Relaxed surfaces of CuAlTe2 (I-42d)

Miller indices refer to the conventional cell with roughly a = 6.0 Å, c = 12.0 Å. A slab's termination, or an adsorbate's site, needn't be the most stable one. Unless it was free, the lattice is the bulk crystal's, which may come from another functional.

A (110) slab (4 Al, 4 Cu and 8 Te atoms), relaxed in r2SCAN+rVV10 with the first 8 atoms held:
16
Lattice="7.3359 0 0 -2.4057 6.9302 0 0 0 20.7167" pbc="T T F"
Cu 3.668 0 9.295
Te 3.66 2.567 9.256
Al -1.203 3.465 9.295
Te -1.165 6.096 9.334
Cu 0 0 11.421
Al 2.465 3.465 11.421
Te 2.503 6.096 11.383
Te -0.008 2.567 11.46
Te 2.199 6.141 6.953
Te -0.106 2.634 7.072
Al 6.751 0.182 7.803
Cu 2.051 3.796 7.776
Al 3.083 0.182 12.913
Cu 5.719 3.796 12.94
Te 3.562 2.634 13.645
Te -1.469 6.141 13.764

A (110) slab with CO added as an adsorbate (4 Al, 1 C, 4 Cu, 1 O and 8 Te atoms), relaxed in r2SCAN+rVV10 with the first 8 atoms held:
18
Lattice="7.3359 0 0 -2.4057 6.9302 0 0 0 20.7167" pbc="T T F"
Te 2.199 6.141 5.703
Te -0.106 2.634 5.822
Cu 2.051 3.796 6.526
Al 6.751 0.182 6.553
Cu 3.668 0 8.045
Te 3.66 2.567 8.006
Al -1.203 3.465 8.045
Te -1.165 6.096 8.084
Te -0.009 2.574 10.203
Al 2.468 3.503 10.174
Te 2.567 6.134 10.154
Cu -2.13 6.921 10.362
Al 2.997 0.139 11.571
Cu 6.067 3.355 12.326
Te 3.522 2.569 12.364
Te -1.399 5.935 12.597
C -0.474 2.652 13.826
O -0.007 2.315 14.804

A (110) slab with CO added as an adsorbate (4 Al, 1 C, 4 Cu, 1 O and 8 Te atoms), relaxed in r2SCAN+rVV10 with the first 8 atoms held:
18
Lattice="7.3359 0 0 -2.4057 6.9302 0 0 0 20.7167" pbc="T T F"
Te 2.199 6.141 5.703
Te -0.106 2.634 5.822
Cu 2.051 3.796 6.526
Al 6.751 0.182 6.553
Cu 3.668 0 8.045
Te 3.66 2.567 8.006
Al -1.203 3.465 8.045
Te -1.165 6.096 8.084
Te 2.514 6.098 10.122
Te -0.019 2.533 10.206
Al 2.457 3.457 10.185
Cu -2.319 6.839 10.296
Cu 5.792 3.836 11.714
Al 3.316 0.138 11.939
Te 3.608 2.7 12.413
Te -1.376 6.16 12.595
C 1.925 6.36 13.599
O 2.375 5.906 14.529

A (110) slab (4 Al, 4 Cu and 8 Te atoms), relaxed in r2SCAN+rVV10 with the first 8 atoms held:
16
Lattice="7.3359 0 0 -2.4057 6.9302 0 0 0 20.7167" pbc="T T F"
Te 2.199 6.141 5.703
Te -0.106 2.634 5.822
Cu 2.051 3.796 6.526
Al 6.751 0.182 6.553
Cu 3.668 0 8.045
Te 3.66 2.567 8.006
Al -1.203 3.465 8.045
Te -1.165 6.096 8.084
Te 2.573 6.138 10.145
Te -0.006 2.559 10.197
Al 2.462 3.508 10.175
Cu -2.149 6.891 10.371
Al 3.05 0.176 11.59
Cu 5.721 3.748 11.713
Te 3.534 2.619 12.381
Te -1.368 6.043 12.661
